Relaxed surfaces of GeHgMgS4 (I-4)

Miller indices refer to the conventional cell with roughly a = 5.6 Å, c = 10.7 Å. A slab's termination, or an adsorbate's site, needn't be the most stable one. Unless it was free, the lattice is the bulk crystal's, which may come from another functional.

A (001) slab (6 Ge, 6 Hg, 6 Mg and 24 S atoms), relaxed in r2SCAN with the first 16 atoms held:
42
Lattice="7.759 0 0 0 7.759 0 0 0 30.6689" pbc="T T F"
Mg 5.819 1.94 12.61
Mg 1.94 5.819 12.61
S 0.12 1.725 13.931
S 3.759 2.155 13.931
S 4 5.604 13.931
S 7.639 6.034 13.931
Ge 0 0 15.334
Hg 3.879 0 15.334
Hg 0 3.879 15.334
Ge 3.879 3.879 15.334
S 6.034 0.12 16.738
S 5.604 3.759 16.738
S 2.155 4 16.738
S 1.725 7.639 16.738
Mg 1.94 1.94 18.059
Mg 5.819 5.819 18.059
S 3.814 1.586 8.284
S 0.066 2.294 8.284
S 0.082 5.58 8.517
S 3.797 6.059 8.517
Hg 0.351 0.183 9.395
Hg 3.529 3.696 9.395
Mg 5.819 5.819 9.754
Ge 3.706 0.113 9.882
Ge 0.174 3.767 9.882
S 6.085 3.895 11.174
S 5.554 7.743 11.174
S 2.051 0.166 11.344
S 1.828 3.713 11.344
S 0.167 5.707 19.323
S 3.713 5.931 19.323
S 3.896 1.674 19.495
S 7.743 2.205 19.495
Ge 0.113 4.053 20.787
Ge 3.767 7.585 20.787
Mg 5.819 1.94 20.915
Hg 3.696 4.23 21.271
Hg 0.184 7.408 21.271
S 6.059 3.962 22.151
S 5.58 7.676 22.151
S 1.586 3.945 22.384
S 2.293 7.693 22.384

A (110) slab (8 Ge, 8 Hg, 8 Mg and 32 S atoms), relaxed in r2SCAN:
56
Lattice="7.759 0 0 0 10.8992 0 0 0 29.8379" pbc="T T F"
S 4.375 3.783 7.346
S 1.165 9.3 7.653
S 6.492 1.388 8.223
Hg 4.162 1.27 8.619
S 2.342 6.423 8.674
Ge 0.262 10.842 8.809
S 1.816 1.619 9.011
Ge 4.11 5.041 9.003
S 5.677 6.73 8.98
Hg 0.122 5.687 9.297
Mg 2.067 8.577 9.809
S 0.044 9.619 10.827
S 4.107 3.915 10.956
Mg 5.851 8.113 10.988
S 3.946 9.641 11.039
Mg 1.986 2.739 11.134
S 7.644 3.988 11.252
S 1.749 6.797 12.823
S 5.588 1.333 12.861
Ge 3.85 10.828 12.938
Hg 3.933 5.381 13.002
Ge 7.749 5.394 12.952
S 2.154 1.339 13.145
S 6.063 6.841 13.094
Hg 7.746 10.877 13.06
S 0.123 3.99 14.674
S 3.995 9.428 14.655
Mg 5.816 2.658 14.925
Mg 1.943 8.108 14.913
S 3.764 3.978 15.183
S 7.636 9.44 15.164
S 1.696 1.391 16.744
S 5.605 6.789 16.693
Hg 0.013 5.427 16.778
Hg 3.826 10.83 16.836
Ge 3.909 5.379 16.899
Ge 0.01 10.844 16.886
S 6.01 1.347 17.015
S 2.171 6.783 16.977
S 0.115 9.437 18.586
Mg 5.773 8.189 18.704
Mg 1.908 2.664 18.85
S 3.813 4.191 18.799
S 3.652 9.365 18.882
S 7.715 4.169 19.011
Mg 5.692 3.127 20.029
Hg 7.637 0.237 20.541
S 5.943 7.068 20.827
Ge 3.649 10.491 20.835
S 2.082 1.281 20.858
Ge 7.497 5.393 21.029
S 5.417 0.974 21.164
Hg 3.597 6.719 21.219
S 1.267 6.838 21.614
S 6.594 3.851 22.185
S 3.384 9.233 22.492

A (112) slab (4 Ge, 4 Hg, 4 Mg and 16 S atoms), relaxed in r2SCAN with the first 10 atoms held:
28
Lattice="6.6895 0 0 0 7.759 0 0 0 26.9324" pbc="T T F"
Ge 2.19 0 11.233
Mg 5.534 1.94 11.233
Hg 2.19 3.879 11.233
S 2.333 0.12 13.451
S 5.556 5.604 13.481
S 5.416 2.155 13.677
S 2.083 3.759 13.802
Hg 6.629 0 14.393
Ge 6.629 3.879 14.393
Mg 3.285 5.819 14.393
S 6.485 3.78 7.199
S 3.513 6.011 7.227
S 3.054 2.798 7.274
Hg 3.611 0.602 8.107
Ge 4.596 4.174 8.109
Mg 1.553 4.968 8.216
S 1.101 1.716 10.312
S 4.625 4.081 10.361
S 0.999 6.022 10.429
S 4.3 7.712 10.552
S 3.241 1.547 16.507
S 0.013 3.886 16.636
S 3.129 6.004 16.876
S 6.485 7.459 16.915
Hg 4.098 3.773 16.976
Mg 0.954 1.732 17.255
Ge 4.399 7.74 17.769
S 4.439 0.369 19.789

A (001) slab (8 Ge, 8 Hg, 8 Mg and 32 S atoms), relaxed in r2SCAN with the first 18 atoms held:
56
Lattice="7.759 0 0 0 7.759 0 0 0 36.1185" pbc="T T F"
Ge 0 0 15.334
Hg 3.879 0 15.334
Hg 0 3.879 15.334
Ge 3.879 3.879 15.334
S 6.034 0.12 16.738
S 5.604 3.759 16.738
S 2.155 4 16.738
S 1.725 7.639 16.738
Mg 1.94 1.94 18.059
Mg 5.819 5.819 18.059
S 4 1.725 19.381
S 7.639 2.155 19.381
S 0.12 5.604 19.381
S 3.759 6.034 19.381
Hg 0 0 20.784
Ge 3.879 0 20.784
Ge 0 3.879 20.784
Hg 3.879 3.879 20.784
S 3.821 1.585 8.287
S 0.058 2.295 8.287
S 0.078 5.581 8.529
S 3.801 6.057 8.529
Hg 0.353 0.187 9.397
Hg 3.526 3.692 9.397
Mg 5.819 5.819 9.772
Ge 3.712 0.115 9.887
Ge 0.168 3.764 9.887
S 6.084 3.89 11.187
S 5.555 7.749 11.187
S 2.054 0.173 11.346
S 1.826 3.707 11.346
Mg 5.819 1.94 12.641
Mg 1.94 5.819 12.589
S 0.121 1.729 13.936
S 3.759 2.15 13.936
S 3.998 5.606 13.928
S 7.64 6.033 13.928
S 2.153 0.119 22.19
S 1.726 3.761 22.19
S 6.03 4 22.182
S 5.609 7.638 22.182
Mg 5.819 1.94 23.478
Mg 1.94 5.819 23.53
S 4.052 5.705 24.773
S 7.586 5.934 24.773
S 0.011 1.675 24.932
S 3.869 2.204 24.932
Ge 3.995 4.047 26.232
Ge 7.644 7.591 26.232
Mg 1.94 1.94 26.347
Hg 7.571 4.233 26.72
Hg 4.067 7.406 26.72
S 2.178 3.958 27.59
S 1.702 7.68 27.59
S 5.464 3.938 27.831
S 6.174 7.701 27.831
